Relaxed crystal structures

VFeSb (F-43m), no spin, relaxed in r2SCAN:
{"group": "F-43m", "cell": {"a": 5.752}, "sites": [["V", "4a", 0, 0, 0], ["Fe", "4c", 0.25, 0.25, 0.25], ["Sb", "4b", 0.5, 0.5, 0.5]]}
